Relaxed surfaces of NaFeW2O8 (P2/c)

Miller indices refer to the conventional cell with roughly a = 10.0 Å, b = 5.8 Å, c = 5.1 Å, beta = 90.9°. A slab's termination, or an adsorbate's site, needn't be the most stable one. Unless it was free, the lattice is the bulk crystal's, which may come from another functional.

A (010) slab with H added as an adsorbate (8 Fe, 1 H, 8 Na, 64 O and 16 W atoms, net moment 1 μB), relaxed in r2SCAN+U with the first 32 atoms held:
97
Lattice="9.8784 0 0 0.0807 9.9214 0 0 0 24.9545" pbc="T T F"
O 8.379 3.11 6.093
O 1.555 4.334 6.094
O 8.42 8.069 6.092
O 1.595 9.296 6.095
O 3.818 2.7 6.242
O 6.115 4.743 6.238
O 3.857 7.663 6.241
O 6.156 9.702 6.239
Na 9.886 1.244 6.482
Na 9.926 6.201 6.482
Fe 4.947 1.24 6.782
Fe 4.987 6.203 6.78
W 2.619 3.641 7.265
W 7.314 3.804 7.263
W 2.659 8.603 7.265
W 7.356 8.763 7.262
O 3.684 0.227 7.698
O 6.209 2.257 7.696
O 3.725 5.187 7.697
O 6.249 7.217 7.695
O 8.256 0.327 7.835
O 1.636 2.157 7.839
O 8.297 5.288 7.836
O 1.676 7.118 7.839
O 8.243 2.804 8.855
O 1.691 4.641 8.856
O 8.283 7.765 8.855
O 1.731 9.602 8.857
O 3.702 2.749 9.059
O 6.23 4.696 9.055
O 3.743 7.71 9.059
O 6.27 9.658 9.055
W 2.545 1.206 9.419
W 7.347 1.282 9.417
W 2.585 6.167 9.418
W 7.389 6.24 9.417
Na 9.899 3.735 10.117
Na 0.073 8.687 10.136
Fe 4.975 3.717 10.24
Fe 5.02 8.695 10.227
O 3.825 0.418 10.54
O 8.479 0.639 10.543
O 1.409 1.851 10.538
O 6.053 2.057 10.525
O 3.873 5.368 10.521
O 8.52 5.598 10.542
O 6.089 7.02 10.521
O 1.455 6.802 10.553
O 8.478 3.154 11.915
O 1.435 4.294 11.91
O 6.058 4.525 11.948
O 3.864 7.845 11.891
O 8.52 8.052 11.864
O 6.096 9.492 11.943
O 3.853 2.875 11.979
O 1.436 9.316 11.962
Na 9.856 1.342 12.243
Fe 4.993 6.176 12.224
Fe 4.946 1.221 12.27
Na 9.91 6.181 12.32
W 2.615 8.601 13.004
W 7.433 8.698 13.031
W 2.563 3.694 13.061
W 7.359 3.764 13.079
O 6.227 2.179 13.411
O 3.686 5.25 13.385
O 6.218 7.173 13.388
O 3.611 0.236 13.466
O 8.293 0.283 13.565
O 1.653 2.145 13.625
O 8.274 5.286 13.608
O 1.667 7.127 13.57
H 0.539 0.004 14.334
O 8.286 2.8 14.626
O 1.643 4.624 14.625
O 8.292 7.76 14.584
O 3.659 7.724 14.733
O 1.476 9.629 14.68
O 6.271 9.701 14.72
O 3.695 2.718 14.831
O 6.248 4.753 14.774
W 2.617 1.288 15.231
W 7.314 1.298 15.198
W 2.602 6.129 15.202
W 7.283 6.27 15.197
Fe 4.981 8.703 15.62
Fe 5.011 3.74 15.947
Na 9.859 3.802 15.991
O 3.698 0.182 16.204
O 3.802 5.3 16.234
O 6.093 7.262 16.193
Na 9.822 8.482 16.221
O 8.435 0.55 16.292
O 6.166 2.152 16.279
O 1.537 1.941 16.407
O 8.371 5.652 16.395
O 1.502 6.804 16.355

A (010) slab with H added as an adsorbate (8 Fe, 1 H, 8 Na, 64 O and 16 W atoms, net moment 1 μB), relaxed in r2SCAN+U with the first 32 atoms held:
97
Lattice="9.8784 0 0 0.0807 9.9214 0 0 0 24.9545" pbc="T T F"
O 8.379 3.11 6.093
O 1.555 4.334 6.094
O 8.42 8.069 6.092
O 1.595 9.296 6.095
O 3.818 2.7 6.242
O 6.115 4.743 6.238
O 3.857 7.663 6.241
O 6.156 9.702 6.239
Na 9.886 1.244 6.482
Na 9.926 6.201 6.482
Fe 4.947 1.24 6.782
Fe 4.987 6.203 6.78
W 2.619 3.641 7.265
W 7.314 3.804 7.263
W 2.659 8.603 7.265
W 7.356 8.763 7.262
O 3.684 0.227 7.698
O 6.209 2.257 7.696
O 3.725 5.187 7.697
O 6.249 7.217 7.695
O 8.256 0.327 7.835
O 1.636 2.157 7.839
O 8.297 5.288 7.836
O 1.676 7.118 7.839
O 8.243 2.804 8.855
O 1.691 4.641 8.856
O 8.283 7.765 8.855
O 1.731 9.602 8.857
O 3.702 2.749 9.059
O 6.23 4.696 9.055
O 3.743 7.71 9.059
O 6.27 9.658 9.055
W 2.541 1.202 9.425
W 7.351 1.284 9.419
W 2.582 6.169 9.418
W 7.391 6.237 9.414
Na 9.905 3.72 10.141
Fe 4.964 3.713 10.218
Na 0.07 8.681 10.153
Fe 5.021 8.699 10.218
O 3.808 0.387 10.516
O 6.083 2.101 10.492
O 3.88 5.385 10.521
O 6.085 7.011 10.525
O 8.476 0.634 10.554
O 1.409 1.834 10.562
O 8.517 5.603 10.552
O 1.454 6.799 10.56
O 3.795 2.98 11.909
O 6.129 9.392 11.915
O 8.521 3.132 11.978
O 1.395 4.342 11.96
O 6.09 4.56 11.96
O 3.844 7.817 11.966
O 8.559 8.064 11.957
O 1.413 9.26 12.042
Fe 4.949 1.236 12.239
Fe 5.008 6.208 12.206
Na 9.844 1.232 12.292
Na 9.907 6.204 12.351
W 2.589 3.727 13.037
W 7.392 8.713 13.047
W 7.359 3.773 13.078
W 2.599 8.581 13.096
O 3.702 5.231 13.411
O 6.228 7.171 13.442
O 3.587 0.173 13.516
O 6.243 2.277 13.47
O 8.207 0.345 13.619
O 1.597 2.135 13.615
O 8.269 5.299 13.67
O 1.661 7.072 13.701
O 3.675 2.692 14.718
O 8.291 2.825 14.725
O 1.629 4.6 14.677
O 8.305 7.773 14.668
O 6.259 9.695 14.741
O 6.239 4.732 14.806
O 3.67 7.651 14.84
O 1.646 9.545 14.805
W 2.414 1.216 15.074
W 7.324 1.319 15.186
W 7.349 6.286 15.232
W 2.57 6.083 15.265
Fe 4.952 3.693 15.635
Fe 5.018 8.64 15.606
Na 9.874 3.797 16.077
Na 9.887 8.593 16.103
O 5.987 2.151 16.219
O 3.826 5.136 16.221
O 6.112 7.222 16.236
O 3.902 0.344 16.251
O 8.331 0.598 16.393
H 4.608 1.01 16.427
O 1.518 1.902 16.38
O 8.392 5.626 16.442
O 1.537 6.73 16.487

A (010) slab with H added as an adsorbate (8 Fe, 1 H, 8 Na, 64 O and 16 W atoms, net moment 1 μB), relaxed in r2SCAN+U with the first 32 atoms held:
97
Lattice="9.8784 0 0 0.0807 9.9214 0 0 0 24.9545" pbc="T T F"
O 8.379 3.11 6.093
O 1.555 4.334 6.094
O 8.42 8.069 6.092
O 1.595 9.296 6.095
O 3.818 2.7 6.242
O 6.115 4.743 6.238
O 3.857 7.663 6.241
O 6.156 9.702 6.239
Na 9.886 1.244 6.482
Na 9.926 6.201 6.482
Fe 4.947 1.24 6.782
Fe 4.987 6.203 6.78
W 2.619 3.641 7.265
W 7.314 3.804 7.263
W 2.659 8.603 7.265
W 7.356 8.763 7.262
O 3.684 0.227 7.698
O 6.209 2.257 7.696
O 3.725 5.187 7.697
O 6.249 7.217 7.695
O 8.256 0.327 7.835
O 1.636 2.157 7.839
O 8.297 5.288 7.836
O 1.676 7.118 7.839
O 8.243 2.804 8.855
O 1.691 4.641 8.856
O 8.283 7.765 8.855
O 1.731 9.602 8.857
O 3.702 2.749 9.059
O 6.23 4.696 9.055
O 3.743 7.71 9.059
O 6.27 9.658 9.055
W 2.544 1.206 9.417
W 7.348 1.279 9.416
W 2.585 6.166 9.42
W 7.392 6.237 9.414
Na 0.029 3.72 10.101
Na 9.944 8.677 10.114
Fe 4.964 3.728 10.248
Fe 5.011 8.687 10.238
O 3.835 0.419 10.526
O 8.479 0.626 10.536
O 1.409 1.841 10.546
O 6.053 2.06 10.522
O 3.874 5.389 10.537
O 8.526 5.601 10.541
O 1.45 6.809 10.542
O 6.099 7.022 10.531
O 8.493 3.084 11.845
O 3.86 2.92 11.942
O 1.422 4.318 11.875
O 6.071 4.532 11.943
O 8.533 8.089 11.904
O 1.486 9.276 11.885
O 6.121 9.5 11.947
O 3.933 7.858 11.973
Fe 4.948 1.243 12.228
Fe 5.042 6.211 12.223
Na 9.872 1.219 12.288
Na 0.061 6.218 12.306
W 2.501 3.634 13.028
W 7.402 3.721 13.014
W 2.598 8.649 13.034
W 7.414 8.721 13.054
O 3.683 0.28 13.395
O 6.202 2.201 13.4
O 6.296 7.139 13.426
O 1.643 2.124 13.543
O 8.304 5.247 13.526
O 3.716 5.256 13.465
O 8.274 0.307 13.595
O 1.749 7.1 13.556
O 8.288 2.775 14.557
O 1.654 4.587 14.57
O 8.381 7.751 14.596
O 1.746 9.55 14.618
O 3.706 2.695 14.728
O 6.308 4.705 14.774
O 6.341 9.684 14.784
O 3.71 7.603 14.919
W 2.774 6.042 15.088
W 2.675 1.118 15.196
W 7.306 1.278 15.186
W 7.456 6.238 15.173
Fe 5.026 3.664 15.625
Na 0.065 3.515 15.889
Fe 5.115 8.619 15.915
Na 9.93 8.845 15.9
O 6.125 2.248 16.22
O 3.85 5.115 16.207
O 8.684 5.576 16.24
O 3.825 0.263 16.253
O 1.545 1.808 16.316
H 0.513 6.204 16.276
O 1.395 6.637 16.256
O 6.299 7.057 16.271
O 8.408 0.668 16.374

A (010) slab with H added as an adsorbate (8 Fe, 1 H, 8 Na, 64 O and 16 W atoms, net moment 1 μB), relaxed in r2SCAN+U with the first 32 atoms held:
97
Lattice="9.8784 0 0 0.0807 9.9214 0 0 0 24.9545" pbc="T T F"
O 8.379 3.11 6.093
O 1.555 4.334 6.094
O 8.42 8.069 6.092
O 1.595 9.296 6.095
O 3.818 2.7 6.242
O 6.115 4.743 6.238
O 3.857 7.663 6.241
O 6.156 9.702 6.239
Na 9.886 1.244 6.482
Na 9.926 6.201 6.482
Fe 4.947 1.24 6.782
Fe 4.987 6.203 6.78
W 2.619 3.641 7.265
W 7.314 3.804 7.263
W 2.659 8.603 7.265
W 7.356 8.763 7.262
O 3.684 0.227 7.698
O 6.209 2.257 7.696
O 3.725 5.187 7.697
O 6.249 7.217 7.695
O 8.256 0.327 7.835
O 1.636 2.157 7.839
O 8.297 5.288 7.836
O 1.676 7.118 7.839
O 8.243 2.804 8.855
O 1.691 4.641 8.856
O 8.283 7.765 8.855
O 1.731 9.602 8.857
O 3.702 2.749 9.059
O 6.23 4.696 9.055
O 3.743 7.71 9.059
O 6.27 9.658 9.055
W 2.543 1.206 9.418
W 7.347 1.28 9.415
W 2.587 6.166 9.419
W 7.393 6.237 9.415
Na 9.907 3.721 10.125
Na 9.947 8.68 10.099
Fe 4.966 3.726 10.243
Fe 5.01 8.688 10.238
O 3.836 0.424 10.523
O 8.483 0.64 10.538
O 1.412 1.852 10.545
O 6.055 2.066 10.524
O 3.872 5.379 10.538
O 8.525 5.589 10.537
O 1.449 6.798 10.544
O 6.096 7.014 10.529
O 8.544 8.052 11.847
O 8.48 3.123 11.899
O 1.437 4.285 11.934
O 3.915 7.862 11.941
O 1.477 9.312 11.852
O 6.125 9.486 11.916
O 3.866 2.902 11.965
O 6.058 4.54 11.975
Fe 4.975 1.233 12.234
Fe 5.013 6.215 12.222
Na 9.87 1.247 12.291
Na 0.056 6.195 12.301
W 2.582 8.67 13.001
W 7.441 8.696 13.004
W 2.536 3.603 13.071
W 7.377 3.75 13.063
O 3.705 0.267 13.393
O 6.229 2.188 13.405
O 6.263 7.156 13.419
O 8.257 0.289 13.544
O 3.685 5.261 13.469
O 1.724 7.13 13.526
O 1.635 2.108 13.596
O 8.306 5.277 13.567
O 8.369 7.752 14.547
O 8.294 2.79 14.603
O 1.652 4.586 14.624
O 1.748 9.565 14.586
O 6.313 9.648 14.727
O 3.668 2.666 14.79
O 6.339 4.751 14.847
O 3.73 7.644 14.814
W 2.722 6.059 15.074
W 2.688 1.116 15.214
W 7.322 1.284 15.178
W 7.425 6.251 15.187
Fe 5.091 8.626 15.673
Fe 5.012 3.681 15.833
Na 9.944 8.813 15.85
Na 0.08 3.497 15.95
O 3.858 0.139 16.228
O 6.154 2.116 16.245
O 3.799 5.277 16.237
O 1.348 6.711 16.221
O 6.25 7.212 16.234
O 8.44 0.601 16.313
O 8.648 5.658 16.297
H 0.461 6.286 16.265
O 1.571 1.737 16.383

A (010) slab with H added as an adsorbate (8 Fe, 1 H, 8 Na, 64 O and 16 W atoms, net moment 1 μB), relaxed in r2SCAN+U with the first 32 atoms held:
97
Lattice="9.8784 0 0 0.0807 9.9214 0 0 0 24.9545" pbc="T T F"
O 8.379 3.11 6.093
O 1.555 4.334 6.094
O 8.42 8.069 6.092
O 1.595 9.296 6.095
O 3.818 2.7 6.242
O 6.115 4.743 6.238
O 3.857 7.663 6.241
O 6.156 9.702 6.239
Na 9.886 1.244 6.482
Na 9.926 6.201 6.482
Fe 4.947 1.24 6.782
Fe 4.987 6.203 6.78
W 2.619 3.641 7.265
W 7.314 3.804 7.263
W 2.659 8.603 7.265
W 7.356 8.763 7.262
O 3.684 0.227 7.698
O 6.209 2.257 7.696
O 3.725 5.187 7.697
O 6.249 7.217 7.695
O 8.256 0.327 7.835
O 1.636 2.157 7.839
O 8.297 5.288 7.836
O 1.676 7.118 7.839
O 8.243 2.804 8.855
O 1.691 4.641 8.856
O 8.283 7.765 8.855
O 1.731 9.602 8.857
O 3.702 2.749 9.059
O 6.23 4.696 9.055
O 3.743 7.71 9.059
O 6.27 9.658 9.055
W 2.543 1.207 9.419
W 7.347 1.28 9.415
W 2.586 6.165 9.419
W 7.393 6.236 9.414
Na 9.904 3.719 10.129
Na 9.948 8.68 10.097
Fe 4.965 3.724 10.245
Fe 5.008 8.69 10.238
O 3.835 0.425 10.524
O 8.486 0.64 10.536
O 1.411 1.853 10.544
O 6.058 2.066 10.53
O 3.873 5.38 10.538
O 8.524 5.588 10.538
O 1.448 6.797 10.544
O 6.097 7.017 10.528
O 8.547 8.057 11.849
O 8.477 3.112 11.912
O 1.434 4.289 11.926
O 3.917 7.862 11.94
O 1.476 9.306 11.852
O 6.129 9.496 11.919
O 3.868 2.904 11.961
O 6.061 4.54 11.966
Fe 4.974 1.239 12.243
Fe 5.015 6.216 12.215
Na 9.872 1.241 12.285
Na 0.057 6.198 12.302
W 2.58 8.663 13.003
W 7.442 8.702 13.002
W 2.53 3.605 13.067
W 7.372 3.754 13.067
O 3.71 0.262 13.394
O 6.215 2.2 13.439
O 6.263 7.167 13.413
O 8.26 0.298 13.544
O 3.694 5.261 13.462
O 1.728 7.127 13.53
O 1.633 2.105 13.583
O 8.306 5.276 13.565
O 8.286 2.799 14.622
O 1.668 4.576 14.619
O 8.363 7.751 14.55
O 1.751 9.567 14.585
O 6.324 9.653 14.735
O 3.675 2.667 14.766
O 6.302 4.774 14.804
O 3.736 7.644 14.815
W 2.756 6.042 15.079
W 2.692 1.124 15.203
W 7.351 1.273 15.192
W 7.406 6.256 15.179
Fe 5.089 8.637 15.671
Fe 5.078 3.603 15.828
Na 0.089 8.778 15.845
Na 0.089 3.513 15.949
O 3.86 0.15 16.226
O 3.829 5.258 16.229
O 1.369 6.68 16.226
O 6.241 7.218 16.233
O 8.487 0.581 16.299
O 6.196 2.074 16.312
O 8.62 5.642 16.289
H 0.479 6.264 16.254
O 1.581 1.756 16.372

A (010) slab with H added as an adsorbate (8 Fe, 1 H, 8 Na, 64 O and 16 W atoms, net moment 1 μB), relaxed in r2SCAN+U with the first 32 atoms held:
97
Lattice="9.8784 0 0 0.0807 9.9214 0 0 0 24.9545" pbc="T T F"
O 8.379 3.11 6.093
O 1.555 4.334 6.094
O 8.42 8.069 6.092
O 1.595 9.296 6.095
O 3.818 2.7 6.242
O 6.115 4.743 6.238
O 3.857 7.663 6.241
O 6.156 9.702 6.239
Na 9.886 1.244 6.482
Na 9.926 6.201 6.482
Fe 4.947 1.24 6.782
Fe 4.987 6.203 6.78
W 2.619 3.641 7.265
W 7.314 3.804 7.263
W 2.659 8.603 7.265
W 7.356 8.763 7.262
O 3.684 0.227 7.698
O 6.209 2.257 7.696
O 3.725 5.187 7.697
O 6.249 7.217 7.695
O 8.256 0.327 7.835
O 1.636 2.157 7.839
O 8.297 5.288 7.836
O 1.676 7.118 7.839
O 8.243 2.804 8.855
O 1.691 4.641 8.856
O 8.283 7.765 8.855
O 1.731 9.602 8.857
O 3.702 2.749 9.059
O 6.23 4.696 9.055
O 3.743 7.71 9.059
O 6.27 9.658 9.055
W 2.541 1.207 9.42
W 7.349 1.28 9.417
W 2.583 6.168 9.419
W 7.393 6.238 9.413
Na 9.905 3.721 10.123
Fe 4.975 3.72 10.231
Na 0.076 8.682 10.154
Fe 5.014 8.694 10.227
O 3.827 0.414 10.529
O 8.48 0.63 10.54
O 6.052 2.055 10.519
O 3.877 5.377 10.516
O 8.524 5.605 10.546
O 6.094 7.024 10.522
O 1.405 1.832 10.552
O 1.454 6.808 10.552
O 3.83 2.887 11.938
O 8.504 3.088 11.894
O 1.439 4.342 11.885
O 6.072 4.518 11.915
O 3.887 7.841 11.946
O 8.522 8.101 11.924
O 1.461 9.267 12.016
O 6.097 9.494 11.952
Fe 5.035 6.198 12.203
Fe 4.927 1.222 12.251
Na 9.861 1.221 12.296
Na 9.91 6.221 12.33
W 7.377 3.73 13.03
W 2.587 3.755 13.025
W 2.64 8.596 13.086
W 7.398 8.721 13.074
O 3.638 0.269 13.423
O 6.19 2.198 13.39
O 3.726 5.24 13.366
O 6.255 7.153 13.397
O 8.24 0.326 13.617
O 1.608 2.177 13.587
O 8.27 5.251 13.562
O 1.664 7.102 13.631
O 8.237 2.797 14.622
O 1.645 4.642 14.596
O 8.308 7.76 14.627
O 3.663 2.75 14.718
O 6.233 4.707 14.728
O 1.707 9.579 14.746
O 3.651 7.667 14.811
O 6.289 9.705 14.772
W 2.423 1.267 15.083
W 7.272 1.285 15.195
W 2.587 6.148 15.236
W 7.345 6.25 15.192
Fe 4.945 3.746 15.64
Fe 5.016 8.633 15.814
Na 9.863 3.769 15.947
Na 9.891 8.642 16.037
O 3.859 0.487 16.229
O 5.984 2.205 16.208
O 3.807 5.173 16.21
O 1.432 1.93 16.325
O 8.444 5.543 16.328
O 6.168 7.087 16.251
O 8.336 0.637 16.393
H 4.596 1.118 16.396
O 1.514 6.778 16.43

A (010) slab with H added as an adsorbate (8 Fe, 1 H, 8 Na, 64 O and 16 W atoms, net moment 1 μB), relaxed in r2SCAN+U with the first 32 atoms held:
97
Lattice="9.8784 0 0 0.0807 9.9214 0 0 0 24.9545" pbc="T T F"
O 8.379 3.11 6.093
O 1.555 4.334 6.094
O 8.42 8.069 6.092
O 1.595 9.296 6.095
O 3.818 2.7 6.242
O 6.115 4.743 6.238
O 3.857 7.663 6.241
O 6.156 9.702 6.239
Na 9.886 1.244 6.482
Na 9.926 6.201 6.482
Fe 4.947 1.24 6.782
Fe 4.987 6.203 6.78
W 2.619 3.641 7.265
W 7.314 3.804 7.263
W 2.659 8.603 7.265
W 7.356 8.763 7.262
O 3.684 0.227 7.698
O 6.209 2.257 7.696
O 3.725 5.187 7.697
O 6.249 7.217 7.695
O 8.256 0.327 7.835
O 1.636 2.157 7.839
O 8.297 5.288 7.836
O 1.676 7.118 7.839
O 8.243 2.804 8.855
O 1.691 4.641 8.856
O 8.283 7.765 8.855
O 1.731 9.602 8.857
O 3.702 2.749 9.059
O 6.23 4.696 9.055
O 3.743 7.71 9.059
O 6.27 9.658 9.055
W 2.541 1.207 9.42
W 7.348 1.28 9.416
W 2.583 6.167 9.418
W 7.394 6.238 9.415
Na 9.905 3.72 10.145
Na 0.074 8.682 10.131
Fe 4.975 3.72 10.226
Fe 5.013 8.693 10.233
O 3.83 0.42 10.525
O 8.482 0.64 10.542
O 1.407 1.843 10.55
O 6.054 2.062 10.522
O 3.876 5.372 10.519
O 8.522 5.593 10.543
O 6.092 7.017 10.521
O 1.452 6.799 10.553
O 1.46 4.305 11.93
O 6.063 4.532 11.943
O 3.88 7.857 11.924
O 8.54 8.057 11.875
O 6.114 9.483 11.922
O 3.846 2.879 11.966
O 8.489 3.129 11.95
O 1.445 9.307 11.956
Fe 4.957 1.215 12.249
Fe 5.002 6.208 12.204
Na 9.851 1.256 12.292
Na 9.922 6.186 12.33
W 2.604 8.632 13.04
W 7.427 8.688 13.028
W 2.613 3.725 13.069
W 7.344 3.761 13.076
O 3.662 0.266 13.406
O 6.221 2.185 13.4
O 3.705 5.25 13.381
O 6.226 7.168 13.393
O 8.235 0.3 13.574
O 1.579 2.162 13.622
O 8.287 5.274 13.606
O 1.684 7.125 13.589
O 1.642 4.631 14.637
O 8.309 7.742 14.581
O 8.248 2.802 14.673
O 1.733 9.571 14.694
O 6.276 9.653 14.71
O 3.653 2.696 14.764
O 6.268 4.737 14.777
O 3.691 7.696 14.765
W 2.453 1.273 15.088
W 7.308 1.277 15.179
W 2.577 6.142 15.226
W 7.336 6.238 15.2
Fe 5.036 8.619 15.611
Fe 4.959 3.732 15.857
Na 9.87 3.771 16.002
Na 9.907 8.639 15.98
O 3.922 0.329 16.225
O 6.023 2.041 16.227
O 3.779 5.29 16.243
O 6.145 7.216 16.218
O 8.382 0.561 16.33
H 4.642 0.986 16.403
O 1.484 1.869 16.383
O 8.415 5.598 16.388
O 1.491 6.838 16.375

A (010) slab (8 Fe, 8 Na, 64 O and 16 W atoms), relaxed in r2SCAN+U with the first 32 atoms held:
96
Lattice="9.8784 0 0 0.0807 9.9214 0 0 0 24.9545" pbc="T T F"
O 8.379 3.11 6.093
O 1.555 4.334 6.094
O 8.42 8.069 6.092
O 1.595 9.296 6.095
O 3.818 2.7 6.242
O 6.115 4.743 6.238
O 3.857 7.663 6.241
O 6.156 9.702 6.239
Na 9.886 1.244 6.482
Na 9.926 6.201 6.482
Fe 4.947 1.24 6.782
Fe 4.987 6.203 6.78
W 2.619 3.641 7.265
W 7.314 3.804 7.263
W 2.659 8.603 7.265
W 7.356 8.763 7.262
O 3.684 0.227 7.698
O 6.209 2.257 7.696
O 3.725 5.187 7.697
O 6.249 7.217 7.695
O 8.256 0.327 7.835
O 1.636 2.157 7.839
O 8.297 5.288 7.836
O 1.676 7.118 7.839
O 8.243 2.804 8.855
O 1.691 4.641 8.856
O 8.283 7.765 8.855
O 1.731 9.602 8.857
O 3.702 2.749 9.059
O 6.23 4.696 9.055
O 3.743 7.71 9.059
O 6.27 9.658 9.055
W 2.541 1.207 9.419
W 7.351 1.278 9.417
W 2.581 6.168 9.418
W 7.391 6.239 9.417
Na 9.906 3.721 10.122
Na 9.946 8.681 10.122
Fe 4.968 3.723 10.231
Fe 5.008 8.684 10.231
O 3.835 0.421 10.524
O 8.484 0.642 10.547
O 6.057 2.062 10.523
O 3.875 5.381 10.523
O 8.524 5.603 10.547
O 6.097 7.023 10.522
O 1.408 1.84 10.551
O 1.449 6.801 10.55
O 3.857 2.898 11.933
O 8.506 3.12 11.906
O 1.43 4.319 11.907
O 6.08 4.539 11.932
O 3.896 7.859 11.933
O 8.545 8.081 11.906
O 1.469 9.279 11.908
O 6.119 9.5 11.932
Fe 4.945 1.236 12.224
Fe 4.985 6.197 12.223
Na 9.885 1.239 12.333
Na 9.926 6.2 12.333
W 2.562 3.683 13.038
W 7.373 3.753 13.037
W 2.602 8.643 13.037
W 7.412 8.713 13.037
O 3.683 0.263 13.4
O 6.211 2.21 13.398
O 3.724 5.224 13.4
O 6.251 7.171 13.398
O 8.222 0.318 13.6
O 1.67 2.157 13.599
O 8.263 5.279 13.601
O 1.711 7.117 13.6
O 8.278 2.801 14.618
O 1.657 4.633 14.619
O 8.317 7.763 14.618
O 1.696 9.594 14.619
O 3.704 2.702 14.759
O 6.228 4.733 14.759
O 3.745 7.663 14.76
O 6.268 9.694 14.759
W 2.597 1.158 15.192
W 7.295 1.317 15.191
W 2.64 6.117 15.193
W 7.333 6.279 15.191
Fe 4.966 3.717 15.674
Fe 5.005 8.681 15.675
Na 9.903 3.723 15.974
Na 9.946 8.675 15.974
O 3.796 0.219 16.217
O 6.096 2.257 16.215
O 3.838 5.177 16.217
O 6.135 7.219 16.214
O 8.358 0.622 16.361
O 1.534 1.854 16.362
O 8.398 5.586 16.361
O 1.576 6.811 16.363
